Relaxed structures from a DFT study of SiH(NMe2)3 adsorbed on α-cristobalite SiO2(101) with 2.4 OSiMe3 and 2.4 OH per nm²

They can include metastable forms and reference structures, such as a clean host or a free molecule. Learned potentials proposed many of the starting structures, and made any amorphous part.

A slab (C18H67N3O64Si37), relaxed in r2SCAN+rVV10 with the first 40 atoms held:
189
Lattice="12.8567 0 0 -2.0524 12.6918 0 0 0 33" pbc="T T F"
H 7.08 2.814 5
H 3.353 5.987 5
H -0.375 9.16 5
H 8.755 12.333 5
H 1.73 0.184 5.474
H 10.859 3.357 5.474
H 7.132 6.53 5.474
H 3.405 9.703 5.474
O 5.86 1.102 6.332
O 2.133 4.275 6.332
O 11.262 7.448 6.332
O 7.535 10.621 6.332
Si 6.589 2.542 6.355
Si 2.862 5.715 6.355
Si -0.866 8.888 6.355
Si 8.264 12.061 6.355
Si 2.254 0.294 6.843
O 9.267 0.518 6.773
Si 11.383 3.467 6.843
O 5.539 3.691 6.773
Si 7.656 6.64 6.843
O 1.812 6.864 6.773
Si 3.929 9.813 6.843
O 10.941 10.037 6.773
O 0 2.816 6.898
O 9.129 5.989 6.898
O 5.402 9.162 6.898
O 1.675 12.335 6.898
Si 5.232 0.017 7.345
O 2.383 1.84 7.29
Si 1.505 3.19 7.345
O 11.512 5.013 7.29
Si 10.634 6.363 7.345
O 7.785 8.186 7.29
Si 6.907 9.536 7.345
O 4.058 11.358 7.29
O 7.806 2.577 7.414
O 4.078 5.75 7.414
O 0.351 8.923 7.414
O 9.48 12.096 7.414
Si 9.104 1.722 7.837
Si 5.373 4.889 7.844
Si 1.652 8.064 7.846
Si 10.78 11.241 7.84
O 10.411 2.67 7.865
O 6.681 5.84 7.867
O 2.953 9.021 7.865
O -0.772 12.192 7.865
O 5.254 0.649 8.833
O 1.547 3.801 8.849
O 10.671 6.999 8.834
O 6.919 10.152 8.851
O 8.897 1.13 9.32
O 5.152 4.261 9.313
O 1.482 7.442 9.323
O 10.584 10.648 9.324
O 9.615 5.018 10.157
Si 4.907 0.184 10.339
O 0.589 1.818 10.253
Si 1.175 3.322 10.346
Si 10.265 6.491 10.311
O 5.893 8.232 10.273
O 2.254 11.376 10.278
Si 6.544 9.706 10.366
O 11.148 0.614 10.605
O 7.372 3.688 10.638
Si 9.643 1.17 10.748
O 3.682 6.891 10.747
O -0.034 10.139 10.662
Si 5.875 4.287 10.756
Si 2.177 7.463 10.784
Si -1.558 10.647 10.77
O 3.794 1.165 10.984
O 0.045 4.283 10.992
O 9.153 7.459 10.973
O 5.488 10.725 11.044
O 6.234 0.282 11.243
Si 8.847 4.044 11.202
Si 12.606 0.86 11.253
O 2.452 3.388 11.326
O 5.987 5.8 11.313
O 11.559 6.506 11.27
Si 5.175 7.211 11.307
O 7.875 9.727 11.287
Si 1.447 10.381 11.272
O 9.69 2.674 11.354
O 2.207 8.967 11.371
O -1.549 12.135 11.42
O 1.302 6.51 11.748
O 10.47 9.641 11.712
O 8.833 0.224 11.758
O 5.021 3.385 11.789
Si 9.084 8.819 11.849
Si 3.673 2.497 11.898
Si -0.059 5.65 11.858
Si 5.385 12.104 11.88
O 12.514 1.506 12.741
O 8.786 4.73 12.671
H 8.403 5.612 12.719
H 12.193 2.412 12.81
O 5.215 7.885 12.758
O 1.411 10.972 12.782
H 0.986 11.823 12.919
H 7.522 2.29 13.29
O 3.422 2.079 13.424
O -0.311 5.287 13.407
H 3.885 5.292 13.374
O 8.879 8.428 13.4
H 11.455 8.297 13.453
O 5.129 11.913 13.457
H 5.122 7.359 13.61
H 0.331 8.163 13.718
H 9.359 11.532 13.694
H 6.157 5.124 13.781
H 5.881 2.078 13.893
C 6.932 1.99 14.161
C -0.648 8.001 14.179
H 6.445 10.254 14.169
H 9.87 0.666 14.317
H 2.855 6.41 14.267
H 10.756 10.625 14.272
C 3.664 5.688 14.37
H 3.508 8.514 14.404
H -0.43 12.394 14.415
C 9.73 10.911 14.513
H 1.217 3.725 14.647
Si 7.447 0.292 14.709
H 9.587 6.094 14.688
Si -0.783 6.22 14.711
C 6.031 5.447 14.816
Si 8.7 9.377 14.766
Si 2.797 1.815 14.934
H 0.363 2.206 14.92
H 7.148 2.717 14.947
N 4.861 6.333 14.924
H 6.396 8.677 14.924
H 10.329 4.534 15.016
H 3.308 4.855 14.987
H -0.711 8.684 15.03
C 6.883 9.652 14.963
C 2.385 0.011 15.136
H 6.934 5.98 15.124
H 1.185 12.026 15.06
C 9.243 0.426 15.178
C 1.239 2.789 15.205
C 10.396 5.604 15.227
H 1.94 8.807 15.18
C 3.026 8.884 15.306
H 5.932 4.547 15.433
H 3.273 9.948 15.384
H 9.756 11.534 15.409
H 7.583 12.218 15.645
H 9.345 1.246 15.896
H 1.397 6.282 15.918
H 6.639 10.102 15.927
H 5.037 1.896 16.045
H 3.364 12.26 15.961
H -0.111 12.561 16.127
C 4.05 2.317 16.224
C 0.365 6.022 16.16
C 4.432 12.346 16.171
H 1.155 3.029 16.268
H 4.154 3.401 16.297
H 10.237 5.754 16.296
H 10.339 8.245 16.302
C 9.281 8.503 16.305
Si 4.721 7.016 16.544
H 8.703 7.6 16.505
N 3.455 8.154 16.491
H 4.796 11.356 16.455
H 0.348 5.024 16.595
H 6.1 7.493 16.819
H 0.028 6.724 16.931
H 6.606 0.314 17.034
H 9.108 9.189 17.141
H 3.707 1.956 17.199
H 1.797 8.619 17.707
C 2.892 8.713 17.705
N 4.452 5.91 17.827
H 2.36 5.991 17.813
H 3.13 9.781 17.797
H 3.019 4.382 18.141
H 6.511 5.672 18.158
H 5.565 4.185 18.341
C 3.165 5.458 18.311
C 5.56 5.271 18.509
H 3.279 8.201 18.586
H 3.076 5.632 19.393
H 5.501 5.438 19.593

A slab (C18H67N3O64Si37), relaxed in r2SCAN+rVV10 with the first 40 atoms held:
189
Lattice="12.8567 0 0 -2.0524 12.6918 0 0 0 33" pbc="T T F"
H 7.08 2.814 5
H 3.353 5.987 5
H -0.375 9.16 5
H 8.755 12.333 5
H 1.73 0.184 5.474
H 10.859 3.357 5.474
H 7.132 6.53 5.474
H 3.405 9.703 5.474
O 5.86 1.102 6.332
O 2.133 4.275 6.332
O 11.262 7.448 6.332
O 7.535 10.621 6.332
Si 6.589 2.542 6.355
Si 2.862 5.715 6.355
Si -0.866 8.888 6.355
Si 8.264 12.061 6.355
Si 2.254 0.294 6.843
O 9.267 0.518 6.773
Si 11.383 3.467 6.843
O 5.539 3.691 6.773
Si 7.656 6.64 6.843
O 1.812 6.864 6.773
Si 3.929 9.813 6.843
O 10.941 10.037 6.773
O 0 2.816 6.898
O 9.129 5.989 6.898
O 5.402 9.162 6.898
O 1.675 12.335 6.898
Si 5.232 0.017 7.345
O 2.383 1.84 7.29
Si 1.505 3.19 7.345
O 11.512 5.013 7.29
Si 10.634 6.363 7.345
O 7.785 8.186 7.29
Si 6.907 9.536 7.345
O 4.058 11.358 7.29
O 7.806 2.577 7.414
O 4.078 5.75 7.414
O 0.351 8.923 7.414
O 9.48 12.096 7.414
Si 9.108 1.719 7.84
Si 5.377 4.896 7.839
Si 1.649 8.067 7.84
Si 10.775 11.235 7.846
O 10.408 2.676 7.866
O 6.682 5.847 7.865
O 2.956 9.018 7.865
O -0.773 12.185 7.867
O 5.252 0.644 8.839
O 1.533 3.807 8.844
O 10.688 7 8.829
O 6.925 10.153 8.849
O 8.94 1.092 9.313
O 5.178 4.307 9.323
O 1.45 7.471 9.324
O 10.545 10.624 9.322
O 9.623 5.08 10.229
O 2.11 11.407 10.221
Si 4.822 0.187 10.327
O 0.488 1.897 10.27
Si 10.267 6.559 10.323
O 5.887 8.231 10.276
Si 1.123 3.38 10.353
Si 6.52 9.717 10.352
O 7.389 3.777 10.697
O 3.647 6.931 10.702
O -0.117 10.031 10.661
O 11.126 0.561 10.781
Si 9.627 1.154 10.773
Si 5.879 4.329 10.774
Si 2.15 7.524 10.775
Si -1.606 10.652 10.775
O 9.155 7.581 10.896
O 3.718 1.185 10.954
O 0.046 4.422 10.954
O 5.421 10.72 10.99
Si 1.352 10.395 11.236
O 6.111 0.23 11.296
Si 12.628 0.888 11.317
O 9.685 2.675 11.312
O 2.423 3.431 11.313
Si 8.881 4.068 11.252
O 11.54 6.614 11.307
Si 5.122 7.226 11.29
O 2.226 9.04 11.347
O 7.795 9.771 11.337
O -1.475 12.165 11.33
O 5.93 5.83 11.391
O 5.024 3.362 11.729
O 8.72 0.253 11.754
O 1.285 6.624 11.783
O 10.373 9.768 11.802
Si 3.645 2.527 11.857
Si -0.072 5.746 11.871
Si 9.028 8.871 11.867
Si 5.311 12.078 11.87
O -0.153 1.595 12.75
O 1.262 11.023 12.729
O 8.888 4.66 12.763
O 5.088 7.838 12.796
H 0.792 11.857 12.824
H 8.385 5.462 12.93
H 4.704 8.713 12.913
H 8.795 12.242 13.197
O 3.45 2.136 13.409
O -0.285 5.413 13.428
O 8.778 8.378 13.37
O 5.074 11.733 13.426
H 3.494 5.275 13.523
H 12.302 1.247 13.594
H 7.753 1.883 13.598
H 10.132 1.958 13.633
H 6.011 2.113 13.595
H -0.063 8.507 13.581
H 11.083 8.171 13.864
H 5.043 4.598 14.034
C 6.848 1.766 14.199
H 6.724 6.188 14.165
H 6.432 9.919 14.162
H 0.81 3.575 14.313
C 4.007 4.76 14.341
C -0.78 8.099 14.3
C 8.749 12.182 14.289
H -1.373 12.354 14.358
H 4.169 0.03 14.521
H 7.708 11.974 14.548
H 9.362 11.336 14.606
C 10.368 1.856 14.693
Si 3.229 3.117 14.746
Si 4.581 12.675 14.718
Si -0.27 6.379 14.782
H 2.129 6.985 14.782
Si 8.056 8.16 14.843
N 11.291 0.731 14.901
H 2.702 11.107 14.907
H 10.842 2.786 15.008
H 8.207 5.658 15.002
C 7.422 6.415 14.975
H 1.118 2.056 15.144
H 6.949 2.438 15.054
C 1.413 3.107 15.09
C 6.661 9.365 15.071
H -0.745 10.878 15.099
C 2.841 12.169 15.117
H 9.428 1.733 15.244
H 4.018 5.432 15.199
H -0.751 8.745 15.181
C -0.894 11.953 15.251
H 0.1 12.409 15.337
H 5.748 8.855 15.387
C 1.428 6.585 15.519
H 10.459 5.399 15.603
H 6.923 10.094 15.838
H 1.85 5.674 15.936
H 6.853 6.321 15.905
C 11.469 5.523 16.002
H 9.806 9.445 16.039
H 1.178 3.558 16.055
H 5.095 2.22 16.191
H 11.866 4.526 16.209
H 10.106 7.714 16.188
C 9.326 8.471 16.17
H 2.621 12.341 16.172
H 6.622 12.508 16.243
C 4.033 2.436 16.286
H 1.351 7.32 16.328
C 5.543 12.36 16.286
N -1.692 12.205 16.44
Si 11.936 0.642 16.527
H 3.524 1.539 16.641
H 5.34 11.363 16.68
H 12.236 2.058 16.851
H 7.2 0.386 17.014
H 11.404 6.056 16.953
H 3.919 3.201 17.061
H 8.831 8.469 17.145
H -0.931 10.614 17.593
H 9.1 10.815 17.572
C -1.039 11.706 17.636
H -0.032 12.131 17.749
N 10.9 0.184 17.813
H 7.483 11.29 18.119
C 8.555 11.514 18.202
H 10.478 2.175 18.32
H -1.617 11.957 18.525
H 9.127 1.055 18.562
C 10.216 1.163 18.634
H 8.847 11.331 19.246
H 10.491 1.051 19.692

A slab (C18H67N3O64Si37), relaxed in r2SCAN+rVV10 with the first 40 atoms held:
189
Lattice="12.8567 0 0 -2.0524 12.6918 0 0 0 33" pbc="T T F"
H 7.08 2.814 5
H 3.353 5.987 5
H -0.375 9.16 5
H 8.755 12.333 5
H 1.73 0.184 5.474
H 10.859 3.357 5.474
H 7.132 6.53 5.474
H 3.405 9.703 5.474
O 5.86 1.102 6.332
O 2.133 4.275 6.332
O 11.262 7.448 6.332
O 7.535 10.621 6.332
Si 6.589 2.542 6.355
Si 2.862 5.715 6.355
Si -0.866 8.888 6.355
Si 8.264 12.061 6.355
Si 2.254 0.294 6.843
O 9.267 0.518 6.773
Si 11.383 3.467 6.843
O 5.539 3.691 6.773
Si 7.656 6.64 6.843
O 1.812 6.864 6.773
Si 3.929 9.813 6.843
O 10.941 10.037 6.773
O 0 2.816 6.898
O 9.129 5.989 6.898
O 5.402 9.162 6.898
O 1.675 12.335 6.898
Si 5.232 0.017 7.345
O 2.383 1.84 7.29
Si 1.505 3.19 7.345
O 11.512 5.013 7.29
Si 10.634 6.363 7.345
O 7.785 8.186 7.29
Si 6.907 9.536 7.345
O 4.058 11.358 7.29
O 7.806 2.577 7.414
O 4.078 5.75 7.414
O 0.351 8.923 7.414
O 9.48 12.096 7.414
Si 9.104 1.723 7.833
Si 5.377 4.891 7.847
Si 1.648 8.067 7.84
O 10.411 2.672 7.866
O 6.681 5.846 7.866
O 2.957 9.014 7.865
Si 10.777 11.235 7.854
O -0.774 12.189 7.866
O 5.286 0.651 8.83
O 10.678 7.003 8.829
O 6.903 10.15 8.85
O 1.535 3.796 8.851
O 8.889 1.121 9.307
O 5.186 4.292 9.333
O 1.429 7.472 9.321
O 10.583 10.637 9.343
O 9.648 5.045 10.205
O 2.163 11.373 10.163
Si 4.862 0.159 10.307
O 0.523 1.861 10.296
Si 10.277 6.532 10.32
O 5.913 8.202 10.288
Si 1.155 3.347 10.357
Si 6.527 9.696 10.357
O 11.118 0.575 10.635
O 3.649 6.927 10.644
Si 9.618 1.152 10.742
O 7.398 3.773 10.714
O -0.088 10.097 10.741
Si 5.877 4.302 10.794
Si 2.15 7.507 10.764
Si -1.602 10.652 10.816
O 3.743 1.154 10.912
O 9.165 7.526 10.935
O 0.057 4.35 10.991
O 5.426 10.675 11.032
Si 8.898 4.058 11.249
Si 1.418 10.413 11.241
O 6.139 0.2 11.287
Si 12.571 0.866 11.287
O 9.698 2.658 11.334
O 2.455 3.397 11.313
O 11.574 6.576 11.275
Si 5.109 7.205 11.279
O 7.833 9.758 11.295
O 5.903 5.804 11.409
O 2.223 9.014 11.354
O -1.544 12.158 11.412
O 8.757 0.217 11.72
O 5.039 3.324 11.76
O 1.309 6.574 11.768
O 10.394 9.709 11.803
Si 3.668 2.47 11.851
Si -0.054 5.709 11.866
Si 9.03 8.841 11.875
Si 5.34 12.06 11.876
O 8.938 4.678 12.747
O 1.478 11.088 12.71
O 12.466 1.469 12.789
O 5.022 7.804 12.785
H 1.068 11.949 12.847
H 12.106 2.354 12.904
H 8.445 5.486 12.917
H 4.639 8.679 12.901
O 3.421 1.988 13.366
O -0.29 5.347 13.412
O 8.716 8.374 13.371
H 7.77 2.26 13.547
O 5.163 11.797 13.453
H -0.151 8.419 13.56
H 11.016 8.033 13.883
H 6.101 1.857 13.952
H 3.724 5.027 13.989
H 10.041 0.418 14.102
H 6.714 6.117 14.147
H 6.351 9.908 14.199
H -0.916 10.767 14.214
C 7.129 1.828 14.319
C -0.838 8.004 14.304
H 0.906 3.606 14.383
H 5.165 4.167 14.535
H -0.402 12.423 14.569
Si 7.659 0.089 14.734
Si 3.188 2.744 14.836
C 4.113 4.36 14.763
Si -0.299 6.297 14.788
H 2.115 6.836 14.768
Si 7.981 8.131 14.838
C 9.508 0.067 14.988
H 0.873 1.951 14.987
H 8.211 5.626 14.984
C 7.407 6.364 14.957
C -0.855 11.521 15.009
C 1.36 2.922 15.101
C 6.514 9.255 15.055
H 1.271 9.782 15.105
H 7.196 2.483 15.192
H -0.82 8.67 15.171
H 5.6 8.68 15.215
H 1.786 11.452 15.249
H 7.841 11.771 15.244
H -1.87 11.776 15.314
H 10.402 5.365 15.549
C 1.407 6.46 15.513
H 4.071 4.9 15.711
H 9.76 0.744 15.811
C 1.266 10.647 15.78
H 1.802 5.53 15.917
H 6.841 6.253 15.887
H 6.671 9.89 15.928
C 11.407 5.437 15.969
H 4.939 1.516 16.108
H 1.146 3.29 16.108
H 9.587 9.537 16.089
N -0.078 11.057 16.145
H 3.654 12.119 16.106
H 3.371 0.703 16.24
C 3.866 1.677 16.196
H 11.758 4.419 16.157
H 10.053 7.841 16.206
C 9.201 8.518 16.183
H 1.37 7.192 16.326
C 4.733 12.153 16.252
H 5.06 11.15 16.525
H 1.839 10.396 16.674
H 11.344 5.955 16.928
H 12.041 0.749 17.044
H 6.985 0.123 17.1
H 0.951 0.672 17.067
H 3.684 2.174 17.155
H 8.697 8.451 17.152
C 0.053 0.43 17.637
Si -0.729 10.638 17.68
H -1.27 9.258 17.826
N 10.808 11.704 17.923
H 8.73 11.578 18.233
H 0.061 1.029 18.56
H 2.253 11.895 18.582
H 2.766 0.061 18.749
C 9.674 11.332 18.74
N 0.534 10.668 18.845
H 2.186 9.335 18.889
H 9.681 10.259 18.934
H 0.591 8.598 19.131
C 1.277 11.884 19.095
C 1.193 9.483 19.344
H 9.675 11.854 19.708
H 1.466 12.011 20.169
H 1.338 9.54 20.43

A slab (C18H67N3O64Si37), relaxed in r2SCAN+rVV10 with the first 40 atoms held:
189
Lattice="12.8567 0 0 -2.0524 12.6918 0 0 0 33" pbc="T T F"
H 7.08 2.814 5
H 3.353 5.987 5
H -0.375 9.16 5
H 8.755 12.333 5
H 1.73 0.184 5.474
H 10.859 3.357 5.474
H 7.132 6.53 5.474
H 3.405 9.703 5.474
O 5.86 1.102 6.332
O 2.133 4.275 6.332
O 11.262 7.448 6.332
O 7.535 10.621 6.332
Si 6.589 2.542 6.355
Si 2.862 5.715 6.355
Si -0.866 8.888 6.355
Si 8.264 12.061 6.355
Si 2.254 0.294 6.843
O 9.267 0.518 6.773
Si 11.383 3.467 6.843
O 5.539 3.691 6.773
Si 7.656 6.64 6.843
O 1.812 6.864 6.773
Si 3.929 9.813 6.843
O 10.941 10.037 6.773
O 0 2.816 6.898
O 9.129 5.989 6.898
O 5.402 9.162 6.898
O 1.675 12.335 6.898
Si 5.232 0.017 7.345
O 2.383 1.84 7.29
Si 1.505 3.19 7.345
O 11.512 5.013 7.29
Si 10.634 6.363 7.345
O 7.785 8.186 7.29
Si 6.907 9.536 7.345
O 4.058 11.358 7.29
O 7.806 2.577 7.414
O 4.078 5.75 7.414
O 0.351 8.923 7.414
O 9.48 12.096 7.414
Si 9.108 1.719 7.84
Si 5.377 4.896 7.84
Si 1.648 8.067 7.841
Si 10.774 11.235 7.847
O 10.408 2.675 7.866
O 6.682 5.846 7.865
O 2.956 9.017 7.865
O -0.773 12.184 7.867
O 5.257 0.639 8.841
O 1.534 3.801 8.847
O 10.686 6.999 8.829
O 6.926 10.149 8.85
O 8.937 1.092 9.313
O 5.175 4.308 9.324
O 1.445 7.475 9.325
O 10.536 10.625 9.322
O 9.635 5.069 10.231
O 2.121 11.387 10.213
Si 4.826 0.171 10.326
O 0.489 1.882 10.27
Si 10.273 6.551 10.323
O 5.91 8.217 10.283
Si 1.124 3.365 10.353
Si 6.53 9.708 10.354
O -0.119 10.033 10.64
O 7.389 3.78 10.689
O 3.652 6.947 10.687
O 11.121 0.556 10.778
Si 9.622 1.148 10.774
Si 5.875 4.32 10.776
Si 2.147 7.518 10.776
Si -1.61 10.644 10.773
O 3.716 1.166 10.95
O 9.158 7.568 10.898
O 0.042 4.402 10.955
O 5.425 10.704 10.993
Si 1.345 10.39 11.229
O 6.11 0.213 11.3
Si 12.623 0.878 11.318
O 9.678 2.667 11.318
O 2.423 3.413 11.315
Si 8.88 4.063 11.251
O 11.555 6.61 11.296
Si 5.123 7.222 11.29
O 7.808 9.769 11.335
O -1.484 12.154 11.339
O 5.914 5.818 11.403
O 2.204 9.028 11.367
O 5.024 3.343 11.726
O 8.717 0.244 11.754
O 1.299 6.593 11.777
O 10.382 9.749 11.802
Si 3.646 2.507 11.854
Si -0.068 5.731 11.866
Si 9.033 8.859 11.868
Si 5.313 12.062 11.871
O 1.242 11.035 12.715
O -0.163 1.586 12.751
O 8.883 4.657 12.761
O 5.079 7.834 12.796
H 0.765 11.868 12.792
H 8.387 5.466 12.922
H 4.7 8.712 12.909
H 8.799 12.216 13.186
O 3.45 2.107 13.404
O -0.291 5.397 13.421
O 8.773 8.359 13.366
O 5.08 11.713 13.427
H 12.293 1.232 13.594
H 7.742 1.868 13.631
H 10.118 1.917 13.644
H 5.998 2.076 13.6
H 3.536 5.238 13.562
H -0.065 8.49 13.597
H 11.081 8.147 13.875
H 5.066 4.533 14.093
C 6.829 1.736 14.216
H 6.708 6.17 14.155
H 6.431 9.901 14.169
H 0.811 3.561 14.296
C -0.782 8.075 14.312
C 8.763 12.142 14.278
C 4.027 4.707 14.383
H -1.34 12.381 14.371
H 7.726 11.916 14.543
H 2.112 12.66 14.531
H 9.391 11.303 14.58
C 10.355 1.807 14.703
Si 4.578 12.641 14.724
Si 3.22 3.069 14.753
Si -0.271 6.352 14.781
H 2.133 6.929 14.765
Si 8.051 8.134 14.839
N 11.292 0.692 14.9
H 2.719 11.05 14.901
H 10.817 2.74 15.027
H 8.19 5.629 14.986
C 7.409 6.391 14.963
H -0.806 10.84 15.05
H 1.09 2.032 15.118
H 6.907 2.406 15.076
C 1.4 3.079 15.074
C 6.656 9.338 15.074
C 2.844 12.112 15.121
H 4.03 5.369 15.249
H -0.755 8.714 15.198
C -0.898 11.914 15.249
H 9.417 1.669 15.252
H 5.741 8.825 15.381
H 0.119 12.309 15.368
C 1.431 6.55 15.511
H 10.459 5.368 15.595
H 6.915 10.059 15.85
H 1.844 5.639 15.939
H 6.843 6.298 15.895
H 1.162 3.526 16.04
C 11.469 5.487 15.995
H 9.809 9.399 16.044
H 5.053 2.135 16.219
H 11.863 4.488 16.195
H 10.096 7.665 16.18
C 9.322 8.428 16.168
H 2.624 12.271 16.178
H 6.624 12.464 16.238
C 3.99 2.354 16.294
H 1.368 7.297 16.309
C 5.545 12.328 16.289
N -1.695 12.161 16.439
Si 11.931 0.596 16.529
H 3.469 1.453 16.622
H 5.334 11.335 16.689
H 12.228 2.011 16.861
H 7.212 0.361 17.015
H 11.404 6.013 16.951
H 3.862 3.105 17.081
H 8.827 8.42 17.143
H 9.058 10.762 17.527
H -1 10.521 17.568
C -1.071 11.616 17.629
N 10.893 0.13 17.811
H -0.051 12.004 17.758
H 7.456 11.253 18.105
C 8.532 11.457 18.178
H 10.497 2.116 18.359
H -1.647 11.871 18.518
H 9.129 1.01 18.572
C 10.22 1.102 18.65
H 8.836 11.248 19.214
H 10.489 0.964 19.706

A slab (C12H48O64Si36), relaxed in r2SCAN+rVV10 with the first 40 atoms held:
160
Lattice="12.8567 0 0 -2.0524 12.6918 0 0 0 29" pbc="T T F"
H 7.08 2.814 5
H 3.353 5.987 5
H -0.375 9.16 5
H 8.755 12.333 5
H 1.73 0.184 5.474
H 10.859 3.357 5.474
H 7.132 6.53 5.474
H 3.405 9.703 5.474
O 5.86 1.102 6.332
O 2.133 4.275 6.332
O 11.262 7.448 6.332
O 7.535 10.621 6.332
Si 6.589 2.542 6.355
Si 2.862 5.715 6.355
Si -0.866 8.888 6.355
Si 8.264 12.061 6.355
Si 2.254 0.294 6.843
O 9.267 0.518 6.773
Si 11.383 3.467 6.843
O 5.539 3.691 6.773
Si 7.656 6.64 6.843
O 1.812 6.864 6.773
Si 3.929 9.813 6.843
O 10.941 10.037 6.773
O 0 2.816 6.898
O 9.129 5.989 6.898
O 5.402 9.162 6.898
O 1.675 12.335 6.898
Si 5.232 0.017 7.345
O 2.383 1.84 7.29
Si 1.505 3.19 7.345
O 11.512 5.013 7.29
Si 10.634 6.363 7.345
O 7.785 8.186 7.29
Si 6.907 9.536 7.345
O 4.058 11.358 7.29
O 7.806 2.577 7.414
O 4.078 5.75 7.414
O 0.351 8.923 7.414
O 9.48 12.096 7.414
Si 9.103 1.722 7.84
Si 1.649 8.068 7.834
Si 10.778 11.237 7.847
O 10.412 2.67 7.866
Si 5.376 4.889 7.854
O 6.68 5.844 7.865
O 2.956 9.017 7.866
O -0.773 12.19 7.866
O 5.275 0.654 8.828
O 1.533 3.804 8.847
O 10.682 6.98 8.837
O 6.924 10.147 8.85
O 8.885 1.139 9.324
O 5.184 4.294 9.344
O 1.425 7.469 9.309
O 10.583 10.641 9.334
O 9.57 5.062 10.238
O 2.148 11.415 10.216
Si 4.843 0.206 10.316
O 0.469 1.881 10.259
Si 1.103 3.365 10.341
Si 10.238 6.533 10.321
O 5.885 8.234 10.298
Si 6.521 9.717 10.357
O 11.084 0.588 10.677
O 3.638 6.92 10.652
O -0.083 10.11 10.737
Si 9.588 1.181 10.774
O 7.341 3.75 10.791
Si 5.832 4.323 10.829
Si 2.142 7.508 10.75
Si -1.594 10.67 10.8
O 3.733 1.224 10.894
O -0.005 4.379 10.941
O 9.132 7.565 10.88
O 5.42 10.726 10.981
O 6.125 0.251 11.291
Si 12.556 0.881 11.275
O 2.365 3.411 11.344
Si 8.841 4.078 11.304
O 11.508 6.579 11.313
Si 5.092 7.229 11.291
O 2.232 9.019 11.328
O 7.811 9.776 11.326
Si 1.418 10.412 11.259
O 9.662 2.685 11.373
O 5.9 5.836 11.404
O -1.542 12.18 11.388
O 1.267 6.592 11.736
O 8.728 0.251 11.762
O 4.939 3.404 11.81
Si -0.088 5.719 11.849
Si 9.037 8.858 11.847
O 10.397 9.732 11.782
Si 3.595 2.507 11.875
Si 5.313 12.081 11.864
O 12.505 1.487 12.78
O 8.881 4.716 12.795
O 4.991 7.834 12.793
O 1.461 11.02 12.761
H 12.122 2.361 12.907
H 8.531 5.604 12.923
H 4.61 8.71 12.906
H 1.003 11.848 12.931
O 8.792 8.338 13.348
O 3.327 1.986 13.365
O -0.261 5.35 13.403
O 5.093 11.743 13.42
H 7.463 2.135 13.453
H 0.208 8.489 13.631
H 5.769 1.851 13.85
H 11.38 8.082 13.958
C 6.785 1.78 14.234
H 9.259 11.306 14.172
H 1.001 3.535 14.321
H 2.443 6.703 14.269
C -0.465 8.038 14.365
H 6.324 9.954 14.402
H -0.611 12.399 14.371
H 9.699 0.463 14.565
Si 7.266 0.06 14.75
H 10.638 10.339 14.691
Si 0.056 6.29 14.751
Si 2.681 1.781 14.877
Si 8.579 9.01 14.86
C 9.594 10.573 14.911
H 6.239 8.314 15.043
H 6.877 2.477 15.071
C 1.149 2.807 15.119
C 1.883 6.307 15.12
C 6.762 9.269 15.129
H 0.974 11.973 15.055
C 0.152 12.687 15.102
H 0.262 2.174 15.159
H -0.43 8.666 15.259
C 9.02 0.15 15.363
H 2.287 5.324 15.361
H 3.071 11.953 15.699
H 10.875 5.432 15.836
H 7.33 11.899 15.768
H 4.269 3.342 15.947
H 9.556 11.054 15.891
H 8.731 6.808 15.972
H 2.078 6.965 15.973
C 4.108 11.989 16.037
H 4.835 1.682 16.14
C 3.948 2.313 16.133
H 1.22 3.353 16.061
C 11.92 5.538 16.132
H 10.258 7.681 16.124
C 9.176 7.793 16.129
H 6.575 9.668 16.13
H -0.313 12.58 16.087
H 9.08 0.901 16.156
H 4.426 10.962 16.23
H -0.564 4.545 16.383
H -0.902 6.15 17.036
H 4.141 12.534 16.982
H 3.503 2.279 17.131
H 8.88 8.129 17.127
